Relaxed structures from a DFT study of the fcc Rh(111) / 7.1 Si atoms per nm² / fcc Rh(111) junction

They can include metastable forms and reference structures, such as a clean host or a free molecule. Learned potentials proposed many of the starting structures, and made any amorphous part.

The stack (Rh86Si4), relaxed in r2SCAN under constraints:
90
Lattice="8.0623 0 0 -4.0312 6.9822 0 0 0 33" pbc="T T F"
Rh 0 1.552 6.5
Rh 2.687 1.552 6.5
Rh 5.375 1.552 6.5
Rh -1.344 3.879 6.5
Rh 1.344 3.879 6.5
Rh 4.031 3.879 6.5
Rh -2.687 6.206 6.5
Rh 0 6.206 6.5
Rh 2.687 6.206 6.5
Rh 1.344 0.776 8.694
Rh 4.031 0.776 8.694
Rh 6.719 0.776 8.694
Rh 0 3.103 8.694
Rh 2.687 3.103 8.694
Rh 5.375 3.103 8.694
Rh -1.344 5.431 8.694
Rh 1.344 5.431 8.694
Rh 4.031 5.431 8.694
Rh 0 0.007 10.842
Rh -1.343 2.329 10.848
Rh 1.343 2.329 10.848
Rh -2.679 4.658 10.84
Rh 2.679 4.658 10.84
Rh 4.031 2.322 10.865
Rh 0 4.667 10.879
Rh -1.325 6.98 10.883
Rh 1.325 6.98 10.883
Rh 0 1.554 13.035
Rh -2.69 6.215 13.035
Rh 2.69 6.215 13.035
Rh 2.721 1.531 13.12
Rh 5.342 1.531 13.122
Rh -1.342 3.862 13.052
Rh 1.342 3.862 13.052
Rh 4.031 3.886 13.072
Rh 0 6.172 13.504
Rh 0 0.028 15.226
Si 2.492 0.025 15.21
Si 5.57 0.026 15.21
Rh 1.423 2.319 15.236
Rh 6.641 2.32 15.235
Si 4.031 2.619 15.173
Si 0.001 4.413 15.243
Rh -2.602 4.723 15.216
Rh 2.602 4.723 15.216
Rh 4.03 0.855 16.921
Rh -1.313 5.504 17.332
Rh 1.311 5.504 17.331
Rh 1.349 0.821 17.401
Rh 6.712 0.821 17.401
Rh 0 3.152 17.367
Rh 2.696 3.168 17.388
Rh 5.364 3.168 17.387
Rh 4.03 5.478 17.4
Rh -0.001 6.287 19.541
Rh -0.001 1.608 19.585
Rh 2.701 1.599 19.563
Rh 5.36 1.599 19.563
Rh -1.337 3.942 19.575
Rh 1.336 3.942 19.575
Rh 4.031 3.931 19.581
Rh -2.675 6.264 19.582
Rh 2.674 6.264 19.582
Rh -0.001 0.051 21.767
Rh 2.688 0.058 21.777
Rh 5.374 0.058 21.777
Rh -1.347 2.384 21.766
Rh 1.346 2.384 21.767
Rh 4.031 2.383 21.776
Rh -2.687 4.71 21.786
Rh -0.001 4.718 21.754
Rh 2.686 4.71 21.786
Rh 1.343 0.835 23.94
Rh 4.031 0.835 23.94
Rh 6.718 0.835 23.94
Rh -0.001 3.162 23.94
Rh 2.687 3.162 23.94
Rh 5.374 3.162 23.94
Rh -1.344 5.489 23.94
Rh 1.343 5.489 23.94
Rh 4.031 5.489 23.94
Rh -0.001 1.61 26.134
Rh 2.687 1.61 26.134
Rh 5.374 1.61 26.134
Rh -1.344 3.938 26.134
Rh 1.343 3.938 26.134
Rh 4.031 3.938 26.134
Rh -2.688 6.265 26.134
Rh -0.001 6.265 26.134
Rh 2.687 6.265 26.134

The stack (Rh86Si4), relaxed in r2SCAN under constraints:
90
Lattice="8.0623 0 0 -4.0312 6.9822 0 0 0 33" pbc="T T F"
Rh 0 1.552 6.5
Rh 2.687 1.552 6.5
Rh 5.375 1.552 6.5
Rh -1.344 3.879 6.5
Rh 1.344 3.879 6.5
Rh 4.031 3.879 6.5
Rh -2.687 6.206 6.5
Rh 0 6.206 6.5
Rh 2.687 6.206 6.5
Rh 1.344 0.776 8.694
Rh 4.031 0.776 8.694
Rh 6.719 0.776 8.694
Rh 0 3.103 8.694
Rh 2.687 3.103 8.694
Rh 5.375 3.103 8.694
Rh -1.344 5.431 8.694
Rh 1.344 5.431 8.694
Rh 4.031 5.431 8.694
Rh -0.001 4.651 10.848
Rh 2.688 4.651 10.848
Rh 0.001 -0.001 10.857
Rh 2.687 -0.001 10.857
Rh -1.341 2.325 10.867
Rh 1.344 2.324 10.858
Rh 4.028 2.325 10.867
Rh -2.687 4.66 10.88
Rh 1.344 6.974 10.867
Rh 5.375 1.55 13.049
Rh 0.015 1.54 13.071
Rh 2.673 1.54 13.071
Rh -1.35 3.883 13.059
Rh 1.344 3.873 13.053
Rh 4.038 3.883 13.059
Rh -2.687 6.228 13.094
Rh -0.013 6.205 13.052
Rh 2.7 6.205 13.052
Rh 4.025 0.762 15.233
Rh 6.725 0.762 15.233
Rh 0.01 3.11 15.246
Rh 2.678 3.11 15.246
Rh 1.344 5.419 15.234
Rh 5.375 3.093 15.266
Rh -1.376 5.445 15.305
Rh 4.063 5.445 15.304
Rh 1.344 0.797 15.713
Rh -1.266 2.261 17.399
Rh 3.954 2.261 17.399
Si 5.375 4.356 17.389
Rh -0.083 4.663 17.418
Rh 2.771 4.664 17.418
Si -1.148 6.949 17.424
Si 3.836 6.949 17.424
Rh 1.344 6.951 17.408
Si 1.344 2.559 17.462
Rh -2.687 6.113 19.13
Rh 0.033 1.473 19.512
Rh 2.654 1.473 19.512
Rh 5.375 1.496 19.599
Rh -1.346 3.803 19.582
Rh 1.344 3.828 19.563
Rh 4.033 3.803 19.582
Rh 0.002 6.157 19.598
Rh 2.685 6.157 19.598
Rh 1.344 2.264 21.769
Rh 4.032 2.271 21.786
Rh 6.718 2.271 21.786
Rh -0.008 4.6 21.794
Rh 2.696 4.6 21.794
Rh 5.375 4.609 21.755
Rh -1.362 6.921 21.751
Rh 1.344 6.931 21.792
Rh 4.05 6.921 21.751
Rh 1.344 0.717 23.939
Rh 4.031 0.717 23.939
Rh 6.719 0.717 23.939
Rh 0 3.045 23.939
Rh 2.688 3.045 23.939
Rh 5.375 3.045 23.939
Rh -1.344 5.372 23.939
Rh 1.344 5.372 23.939
Rh 4.031 5.372 23.939
Rh 0 1.493 26.134
Rh 2.688 1.493 26.134
Rh 5.375 1.493 26.134
Rh -1.344 3.82 26.134
Rh 1.344 3.82 26.134
Rh 4.031 3.82 26.134
Rh -2.687 6.148 26.134
Rh 0 6.148 26.134
Rh 2.688 6.148 26.134

The stack (Rh86Si4), relaxed in r2SCAN under constraints:
90
Lattice="8.0623 0 0 -4.0312 6.9822 0 0 0 33" pbc="T T F"
Rh 0 1.552 6.5
Rh 2.687 1.552 6.5
Rh 5.375 1.552 6.5
Rh -1.344 3.879 6.5
Rh 1.344 3.879 6.5
Rh 4.031 3.879 6.5
Rh -2.687 6.206 6.5
Rh 0 6.206 6.5
Rh 2.687 6.206 6.5
Rh 1.344 0.776 8.694
Rh 4.031 0.776 8.694
Rh 6.719 0.776 8.694
Rh 0 3.103 8.694
Rh 2.687 3.103 8.694
Rh 5.375 3.103 8.694
Rh -1.344 5.431 8.694
Rh 1.344 5.431 8.694
Rh 4.031 5.431 8.694
Rh 0 0 10.872
Rh -1.342 2.327 10.863
Rh 1.342 2.327 10.863
Rh 4.031 2.328 10.866
Rh 0 4.656 10.861
Rh 2.691 4.658 10.866
Rh 5.371 4.658 10.865
Rh -1.349 6.981 10.861
Rh 1.349 6.981 10.861
Rh -1.353 3.882 13.041
Rh 1.353 3.882 13.041
Rh 0 6.217 13.041
Rh 0 1.544 13.069
Rh 2.688 1.552 13.051
Rh 5.374 1.552 13.051
Rh 4.031 3.895 13.086
Rh -2.71 6.202 13.09
Rh 2.71 6.202 13.091
Rh 4.031 0.778 15.221
Rh 2.69 3.086 15.243
Rh 5.373 3.086 15.243
Rh -1.343 5.437 15.224
Rh 1.343 5.437 15.224
Rh 1.309 0.751 15.32
Rh 6.754 0.751 15.322
Rh 0 3.106 15.266
Rh 4.031 5.393 15.703
Rh 2.613 1.546 17.428
Rh 5.448 1.546 17.428
Si -0.001 1.841 17.37
Si 4.031 3.639 17.442
Rh -1.432 3.948 17.407
Rh 1.432 3.948 17.407
Si -2.493 6.232 17.408
Rh 0 6.234 17.413
Si 2.492 6.232 17.407
Rh -0.001 0.076 19.118
Rh -2.719 4.725 19.526
Rh 2.718 4.725 19.527
Rh 2.682 0.044 19.591
Rh 5.379 0.044 19.591
Rh -1.334 2.39 19.577
Rh 1.333 2.39 19.577
Rh 4.031 2.373 19.564
Rh -0.001 4.701 19.587
Rh 4.031 5.505 21.746
Rh 1.332 0.823 21.764
Rh 4.031 0.829 21.788
Rh 6.73 0.823 21.764
Rh 0 3.153 21.778
Rh 2.691 3.163 21.778
Rh 5.37 3.163 21.778
Rh -1.356 5.484 21.782
Rh 1.355 5.484 21.782
Rh 0 1.606 23.94
Rh 2.687 1.606 23.94
Rh 5.374 1.606 23.94
Rh -1.344 3.933 23.94
Rh 1.343 3.933 23.94
Rh 4.031 3.933 23.94
Rh -2.688 6.261 23.94
Rh 0 6.261 23.94
Rh 2.687 6.261 23.94
Rh 0 0.054 26.134
Rh 2.687 0.054 26.134
Rh 5.374 0.054 26.134
Rh -1.344 2.382 26.134
Rh 1.343 2.382 26.134
Rh 4.031 2.382 26.134
Rh -2.688 4.709 26.134
Rh 0 4.709 26.134
Rh 2.687 4.709 26.134

The stack (Rh86Si4), relaxed in r2SCAN under constraints:
90
Lattice="8.0623 0 0 -4.0312 6.9822 0 0 0 33" pbc="T T F"
Rh 0 1.552 6.5
Rh 2.687 1.552 6.5
Rh 5.375 1.552 6.5
Rh -1.344 3.879 6.5
Rh 1.344 3.879 6.5
Rh 4.031 3.879 6.5
Rh -2.687 6.206 6.5
Rh 0 6.206 6.5
Rh 2.687 6.206 6.5
Rh 1.344 0.776 8.694
Rh 4.031 0.776 8.694
Rh 6.719 0.776 8.694
Rh 0 3.103 8.694
Rh 2.687 3.103 8.694
Rh 5.375 3.103 8.694
Rh -1.344 5.431 8.694
Rh 1.344 5.431 8.694
Rh 4.031 5.431 8.694
Rh 2.687 0.001 10.86
Rh 5.379 0.003 10.865
Rh 8.058 0.003 10.865
Rh -1.344 2.327 10.872
Rh 1.338 2.326 10.861
Rh 4.037 2.326 10.861
Rh -2.686 4.654 10.862
Rh -0.001 4.654 10.862
Rh 2.687 4.655 10.866
Rh 2.688 1.561 13.04
Rh -2.696 6.209 13.04
Rh 0.009 6.209 13.04
Rh -0.022 1.546 13.091
Rh 5.397 1.546 13.091
Rh -1.344 3.871 13.068
Rh 1.345 3.88 13.051
Rh 4.03 3.88 13.051
Rh 2.688 6.222 13.087
Rh 1.344 0.782 15.228
Rh 4.031 0.782 15.229
Rh 2.687 3.104 15.221
Rh 1.347 5.414 15.245
Rh 4.028 5.414 15.245
Rh -0.036 3.078 15.315
Rh 5.411 3.078 15.317
Rh -1.344 5.431 15.267
Rh 6.719 0.739 15.708
Si 0.192 1.576 17.415
Rh 2.687 1.577 17.404
Si 5.182 1.576 17.415
Rh 1.264 3.867 17.417
Rh 4.109 3.867 17.418
Si -1.345 4.164 17.378
Si 2.687 5.969 17.45
Rh -2.767 6.267 17.399
Rh 0.079 6.267 17.399
Rh -1.345 2.413 19.122
Rh -0.034 0.071 19.507
Rh 5.407 0.071 19.508
Rh 2.687 0.047 19.594
Rh 1.344 2.368 19.589
Rh 4.029 2.368 19.589
Rh -2.685 4.723 19.574
Rh -0.004 4.723 19.574
Rh 2.686 4.698 19.555
Rh -0.019 1.605 21.744
Rh 5.392 1.605 21.744
Rh -1.345 3.916 21.748
Rh 2.686 1.596 21.786
Rh 1.335 3.926 21.787
Rh 4.038 3.926 21.787
Rh -2.687 6.254 21.78
Rh -0.002 6.254 21.78
Rh 2.686 6.262 21.762
Rh 1.343 0.826 23.933
Rh 4.03 0.826 23.933
Rh 6.718 0.826 23.933
Rh -0.001 3.153 23.933
Rh 2.687 3.153 23.933
Rh 5.374 3.153 23.933
Rh -1.345 5.481 23.933
Rh 1.343 5.481 23.933
Rh 4.03 5.481 23.933
Rh -0.001 0.05 26.127
Rh 2.687 0.05 26.127
Rh 5.374 0.05 26.127
Rh -1.345 2.378 26.127
Rh 1.343 2.378 26.127
Rh 4.03 2.378 26.127
Rh -2.688 4.705 26.127
Rh -0.001 4.705 26.127
Rh 2.687 4.705 26.127

The stack (Rh86Si4), relaxed in r2SCAN under constraints:
90
Lattice="8.0623 0 0 -4.0312 6.9822 0 0 0 33" pbc="T T F"
Rh 0 1.552 6.5
Rh 2.687 1.552 6.5
Rh 5.375 1.552 6.5
Rh -1.344 3.879 6.5
Rh 1.344 3.879 6.5
Rh 4.031 3.879 6.5
Rh -2.687 6.206 6.5
Rh 0 6.206 6.5
Rh 2.687 6.206 6.5
Rh 1.344 0.776 8.694
Rh 4.031 0.776 8.694
Rh 6.719 0.776 8.694
Rh 0 3.103 8.694
Rh 2.687 3.103 8.694
Rh 5.375 3.103 8.694
Rh -1.344 5.431 8.694
Rh 1.344 5.431 8.694
Rh 4.031 5.431 8.694
Rh 1.344 2.327 10.845
Rh 2.699 0 10.853
Rh 5.375 0.021 10.889
Rh 8.051 0 10.853
Rh 4.042 2.321 10.869
Rh 6.707 2.321 10.869
Rh 0.005 4.661 10.857
Rh 2.683 4.661 10.857
Rh 5.375 4.651 10.856
Rh -0.005 1.543 13.041
Rh 2.693 1.542 13.04
Rh -2.688 6.2 13.047
Rh -1.353 3.888 13.055
Rh 1.345 3.872 13.069
Rh 4.041 3.888 13.055
Rh 0.033 6.224 13.114
Rh 2.656 6.225 13.111
Rh 5.375 1.576 13.515
Rh 1.343 0.748 15.224
Si 3.832 0.748 15.223
Si 6.915 0.75 15.224
Rh -0.078 3.041 15.211
Rh 2.77 3.037 15.211
Si 1.344 5.135 15.185
Rh -1.262 5.442 15.235
Rh 3.945 5.443 15.234
Si 5.375 3.346 15.259
Rh 1.34 6.901 16.932
Rh 4.058 2.252 17.335
Rh 6.683 2.253 17.327
Rh 1.341 2.279 17.407
Rh 0.006 4.588 17.395
Rh 2.674 4.589 17.394
Rh 5.371 4.604 17.374
Rh -1.341 6.937 17.41
Rh 4.021 6.938 17.41
Rh 5.373 1.472 19.545
Rh -0.015 1.495 19.586
Rh 2.697 1.495 19.587
Rh -1.354 3.817 19.58
Rh 1.341 3.827 19.587
Rh 4.036 3.817 19.58
Rh -2.69 6.15 19.593
Rh 0.011 6.159 19.569
Rh 2.671 6.159 19.569
Rh 1.341 0.727 21.774
Rh 4.03 0.72 21.782
Rh 6.715 0.72 21.782
Rh -0.003 3.05 21.79
Rh 2.686 3.05 21.79
Rh 5.372 3.041 21.761
Rh -1.343 5.375 21.773
Rh 1.341 5.376 21.781
Rh 4.026 5.375 21.773
Rh 1.341 2.27 23.945
Rh 4.029 2.27 23.945
Rh 6.716 2.27 23.945
Rh -0.003 4.597 23.945
Rh 2.685 4.597 23.945
Rh 5.372 4.597 23.945
Rh -1.346 6.925 23.945
Rh 1.341 6.925 23.945
Rh 4.029 6.925 23.945
Rh -0.003 1.494 26.14
Rh 2.685 1.494 26.14
Rh 5.372 1.494 26.14
Rh -1.346 3.822 26.14
Rh 1.341 3.822 26.14
Rh 4.029 3.822 26.14
Rh -2.69 6.149 26.14
Rh -0.003 6.149 26.14
Rh 2.685 6.149 26.14

The stack (Rh86Si4), relaxed in r2SCAN under constraints:
90
Lattice="8.0623 0 0 -4.0312 6.9822 0 0 0 33" pbc="T T F"
Rh 0 1.552 6.5
Rh 2.687 1.552 6.5
Rh 5.375 1.552 6.5
Rh -1.344 3.879 6.5
Rh 1.344 3.879 6.5
Rh 4.031 3.879 6.5
Rh -2.687 6.206 6.5
Rh 0 6.206 6.5
Rh 2.687 6.206 6.5
Rh 1.344 0.776 8.694
Rh 4.031 0.776 8.694
Rh 6.719 0.776 8.694
Rh 0 3.103 8.694
Rh 2.687 3.103 8.694
Rh 5.375 3.103 8.694
Rh -1.344 5.431 8.694
Rh 1.344 5.431 8.694
Rh 4.031 5.431 8.694
Rh 5.375 0 10.863
Rh 1.336 2.342 10.866
Rh 4.031 2.328 10.857
Rh 6.719 2.318 10.853
Rh -2.676 4.649 10.85
Rh 0.005 4.654 10.854
Rh 2.687 4.662 10.862
Rh -1.336 6.977 10.855
Rh 4.026 6.98 10.888
Rh 2.687 1.548 13.036
Rh -1.313 3.837 13.048
Rh -2.704 6.202 13.04
Rh 0.003 1.536 13.096
Rh 5.364 1.554 13.088
Rh 1.374 3.892 13.106
Rh 4.043 3.881 13.055
Rh 0.024 6.198 13.096
Rh 2.668 6.219 13.123
Si 3.897 0.721 15.093
Rh -1.427 5.335 15.139
Rh 2.828 3.056 15.244
Si 5.423 3.224 15.162
Rh 1.422 0.733 15.253
Rh 0.064 3.099 15.268
Rh 4.02 5.426 15.259
Rh 6.475 0.94 15.386
Rh 1.18 5.565 15.526
Rh 4.471 2.077 17.127
Rh -0.83 6.708 17.271
Rh 1.633 2.214 17.405
Rh -2.48 4.542 17.392
Rh 2.814 4.59 17.419
Rh -3.842 6.914 17.408
Rh -0.984 2.319 17.524
Si 0.231 4.429 17.52
Si 1.751 6.922 17.584
Rh 2.987 1.419 19.543
Rh 0.283 1.433 19.634
Rh 5.622 1.447 19.566
Rh 1.603 3.748 19.608
Rh 4.273 3.743 19.57
Rh -1.103 3.811 19.617
Rh -2.412 6.113 19.574
Rh 0.289 6.083 19.556
Rh 2.978 6.088 19.632
Rh -1.081 2.221 21.811
Rh 1.61 2.21 21.81
Rh 4.287 2.213 21.799
Rh -2.44 4.549 21.804
Rh 0.261 4.549 21.804
Rh 2.943 4.544 21.82
Rh -3.764 6.876 21.816
Rh -1.085 6.875 21.798
Rh 1.604 6.873 21.803
Rh 1.607 0.664 23.97
Rh 4.294 0.664 23.97
Rh 6.982 0.664 23.97
Rh 0.263 2.991 23.97
Rh 2.951 2.991 23.97
Rh 5.638 2.991 23.97
Rh -1.08 5.318 23.97
Rh 1.607 5.318 23.97
Rh 4.294 5.318 23.97
Rh 0.263 1.439 26.165
Rh 2.951 1.439 26.165
Rh 5.638 1.439 26.165
Rh -1.08 3.767 26.165
Rh 1.607 3.767 26.165
Rh 4.294 3.767 26.165
Rh -2.424 6.094 26.165
Rh 0.263 6.094 26.165
Rh 2.951 6.094 26.165

The stack (Rh86Si4), relaxed in r2SCAN under constraints:
90
Lattice="8.0623 0 0 -4.0312 6.9822 0 0 0 33" pbc="T T F"
Rh 0 1.552 6.5
Rh 2.687 1.552 6.5
Rh 5.375 1.552 6.5
Rh -1.344 3.879 6.5
Rh 1.344 3.879 6.5
Rh 4.031 3.879 6.5
Rh -2.687 6.206 6.5
Rh 0 6.206 6.5
Rh 2.687 6.206 6.5
Rh 1.344 0.776 8.694
Rh 4.031 0.776 8.694
Rh 6.719 0.776 8.694
Rh 0 3.103 8.694
Rh 2.687 3.103 8.694
Rh 5.375 3.103 8.694
Rh -1.344 5.431 8.694
Rh 1.344 5.431 8.694
Rh 4.031 5.431 8.694
Rh 5.372 4.656 10.847
Rh 2.69 0.001 10.863
Rh 1.345 2.327 10.864
Rh 4.032 2.325 10.862
Rh 6.715 2.328 10.856
Rh -0.002 4.66 10.856
Rh 2.689 4.659 10.851
Rh 1.347 6.981 10.871
Rh 4.03 6.979 10.85
Rh -0.006 1.55 13.037
Rh -1.35 3.883 13.036
Rh 1.34 3.883 13.038
Rh 4.031 3.874 13.044
Rh -2.684 6.208 13.04
Rh 5.368 1.53 13.093
Rh 2.687 1.551 13.068
Rh 0.014 6.223 13.094
Rh 2.675 6.213 13.078
Rh 6.707 2.33 15.236
Rh -0.008 4.666 15.235
Rh 2.699 4.658 15.248
Rh 5.368 4.66 15.223
Rh 4.036 6.972 15.248
Rh 2.734 0.024 15.341
Rh 1.345 2.328 15.275
Rh 4.034 2.279 15.336
Rh 1.378 6.964 15.735
Rh -0.094 1.516 17.392
Si 2.442 1.697 17.381
Si 5.445 1.738 17.424
Rh 3.997 3.823 17.41
Rh -1.37 3.895 17.395
Rh 1.328 3.982 17.393
Si -0.126 6.054 17.424
Rh -2.658 6.263 17.41
Si 2.882 6.094 17.463
Rh 3.955 0.818 19.13
Rh 6.64 0.785 19.504
Rh 1.297 5.494 19.508
Rh 1.284 0.814 19.568
Rh -0.044 3.127 19.589
Rh 2.625 3.134 19.568
Rh 5.335 3.126 19.583
Rh -1.384 5.452 19.583
Rh 3.992 5.453 19.561
Rh 2.653 1.572 21.747
Rh 5.318 1.565 21.744
Rh -0.04 6.249 21.743
Rh -0.043 1.578 21.778
Rh -1.384 3.902 21.782
Rh 1.299 3.903 21.777
Rh 3.984 3.896 21.785
Rh -2.726 6.239 21.785
Rh 2.637 6.236 21.761
Rh 2.641 0.027 23.931
Rh 5.329 0.027 23.931
Rh 8.016 0.027 23.931
Rh 1.297 2.354 23.931
Rh 3.985 2.354 23.931
Rh 6.672 2.354 23.931
Rh -0.046 4.682 23.931
Rh 2.641 4.682 23.931
Rh 5.329 4.682 23.931
Rh 1.297 0.803 26.125
Rh 3.985 0.803 26.125
Rh 6.672 0.803 26.125
Rh -0.046 3.13 26.125
Rh 2.641 3.13 26.125
Rh 5.329 3.13 26.125
Rh -1.39 5.457 26.125
Rh 1.297 5.457 26.125
Rh 3.985 5.457 26.125

The stack (Rh86Si4), relaxed in r2SCAN under constraints:
90
Lattice="8.0623 0 0 -4.0312 6.9822 0 0 0 33" pbc="T T F"
Rh 0 1.552 6.5
Rh 2.687 1.552 6.5
Rh 5.375 1.552 6.5
Rh -1.344 3.879 6.5
Rh 1.344 3.879 6.5
Rh 4.031 3.879 6.5
Rh -2.687 6.206 6.5
Rh 0 6.206 6.5
Rh 2.687 6.206 6.5
Rh 1.344 0.776 8.694
Rh 4.031 0.776 8.694
Rh 6.719 0.776 8.694
Rh 0 3.103 8.694
Rh 2.687 3.103 8.694
Rh 5.375 3.103 8.694
Rh -1.344 5.431 8.694
Rh 1.344 5.431 8.694
Rh 4.031 5.431 8.694
Rh 2.691 0.006 10.849
Rh 6.719 2.323 10.844
Rh 1.343 2.33 10.867
Rh 4.024 2.337 10.859
Rh -0.002 4.658 10.865
Rh 2.674 4.659 10.875
Rh 5.367 4.654 10.859
Rh -4.03 6.981 10.856
Rh 1.343 6.981 10.859
Rh 0.052 1.53 13.038
Rh 5.349 1.554 13.029
Rh -1.346 3.859 13.045
Rh 2.677 1.565 13.093
Rh 1.35 3.857 13.121
Rh 4.011 3.912 13.12
Rh -2.647 6.195 13.051
Rh 0.037 6.199 13.084
Rh 2.722 6.228 13.08
Si 5.447 0.12 15.131
Rh 6.73 2.203 15.127
Si -0.078 4.594 15.077
Rh 0.125 0.002 15.276
Rh 4.061 2.318 15.256
Rh -2.544 4.636 15.264
Rh -1.174 6.94 15.253
Rh 2.449 4.827 15.373
Rh 1.277 2.437 15.523
Rh 0.48 5.971 17.135
Rh -0.773 3.609 17.262
Rh 2.864 1.496 17.436
Rh 5.632 1.45 17.366
Rh 4.266 3.816 17.395
Rh -2.36 6.112 17.421
Si 0.255 1.334 17.506
Rh 3.091 6.197 17.513
Si 1.782 3.837 17.568
Rh 4.311 0.67 19.55
Rh -1.014 5.32 19.535
Rh 1.637 0.676 19.612
Rh 6.992 0.724 19.609
Rh 0.32 3.005 19.571
Rh 2.998 3.012 19.616
Rh 5.68 3.023 19.554
Rh 1.63 5.347 19.558
Rh 4.36 5.331 19.618
Rh -1.037 2.239 21.801
Rh 1.651 2.23 21.801
Rh 4.348 2.216 21.791
Rh -2.374 4.559 21.771
Rh 0.31 4.558 21.794
Rh 2.988 4.563 21.799
Rh -3.734 6.891 21.806
Rh -1.033 6.878 21.797
Rh 1.648 6.885 21.804
Rh 0.31 1.453 23.963
Rh 2.998 1.453 23.963
Rh 5.685 1.453 23.963
Rh -1.033 3.781 23.963
Rh 1.654 3.781 23.963
Rh 4.341 3.781 23.963
Rh -2.377 6.108 23.963
Rh 0.31 6.108 23.963
Rh 2.998 6.108 23.963
Rh 1.654 0.677 26.157
Rh 4.341 0.677 26.157
Rh 7.029 0.677 26.157
Rh 0.31 3.005 26.157
Rh 2.998 3.005 26.157
Rh 5.685 3.005 26.157
Rh -1.033 5.332 26.157
Rh 1.654 5.332 26.157
Rh 4.341 5.332 26.157

The stack (Rh86Si4), relaxed in r2SCAN under constraints:
90
Lattice="8.0623 0 0 -4.0312 6.9822 0 0 0 33" pbc="T T F"
Rh 0 1.552 6.5
Rh 2.687 1.552 6.5
Rh 5.375 1.552 6.5
Rh -1.344 3.879 6.5
Rh 1.344 3.879 6.5
Rh 4.031 3.879 6.5
Rh -2.687 6.206 6.5
Rh 0 6.206 6.5
Rh 2.687 6.206 6.5
Rh 1.344 0.776 8.694
Rh 4.031 0.776 8.694
Rh 6.719 0.776 8.694
Rh 0 3.103 8.694
Rh 2.687 3.103 8.694
Rh 5.375 3.103 8.694
Rh -1.344 5.431 8.694
Rh 1.344 5.431 8.694
Rh 4.031 5.431 8.694
Rh 1.343 2.336 10.861
Rh 4.03 2.326 10.856
Rh 6.717 2.328 10.862
Rh -2.687 4.653 10.862
Rh -0.003 4.652 10.878
Rh 2.682 4.656 10.868
Rh -1.337 6.977 10.861
Rh 1.343 6.976 10.868
Rh 4.028 6.98 10.863
Rh 5.378 1.546 13.041
Rh 0.001 1.556 13.046
Rh 2.683 1.55 13.036
Rh 4.026 3.886 13.042
Rh -2.685 6.206 13.044
Rh -1.339 3.882 13.079
Rh 1.333 3.902 13.101
Rh 0.014 6.188 13.098
Rh 2.672 6.199 13.087
Rh 1.349 0.777 15.184
Rh 4.024 0.772 15.222
Rh 6.738 0.779 15.223
Rh 2.682 3.098 15.223
Rh 4.045 5.445 15.224
Rh -0.006 3.143 15.345
Rh 5.358 3.092 15.28
Rh -1.31 5.406 15.339
Rh 1.363 5.44 15.708
Rh 5.388 1.428 17.411
Rh 2.672 1.542 17.409
Rh 0.006 1.576 17.411
Si -1.617 3.714 17.396
Si 1.417 3.657 17.398
Rh 3.934 3.95 17.411
Rh -2.655 6.192 17.412
Si 2.918 6.337 17.392
Si -0.155 6.381 17.396
Rh 1.354 5.441 19.092
Rh -0.006 3.15 19.473
Rh 5.364 3.1 19.524
Rh -1.309 5.409 19.483
Rh 1.345 0.778 19.605
Rh 4.028 0.763 19.583
Rh 6.734 0.769 19.586
Rh 2.671 3.11 19.58
Rh 4.031 5.45 19.584
Rh 0.009 4.658 21.716
Rh 2.675 4.658 21.746
Rh 1.341 6.97 21.746
Rh 1.336 2.338 21.767
Rh 4.026 2.324 21.776
Rh 6.713 2.335 21.756
Rh -2.683 4.647 21.757
Rh -1.338 6.969 21.769
Rh 4.028 6.981 21.779
Rh -0.002 1.55 23.923
Rh 2.686 1.55 23.923
Rh 5.373 1.55 23.923
Rh -1.345 3.877 23.923
Rh 1.342 3.877 23.923
Rh 4.029 3.877 23.923
Rh -2.689 6.205 23.923
Rh -0.002 6.205 23.923
Rh 2.686 6.205 23.923
Rh 1.342 0.774 26.117
Rh 4.029 0.774 26.117
Rh 6.717 0.774 26.117
Rh -0.002 3.101 26.117
Rh 2.686 3.101 26.117
Rh 5.373 3.101 26.117
Rh -1.345 5.429 26.117
Rh 1.342 5.429 26.117
Rh 4.029 5.429 26.117
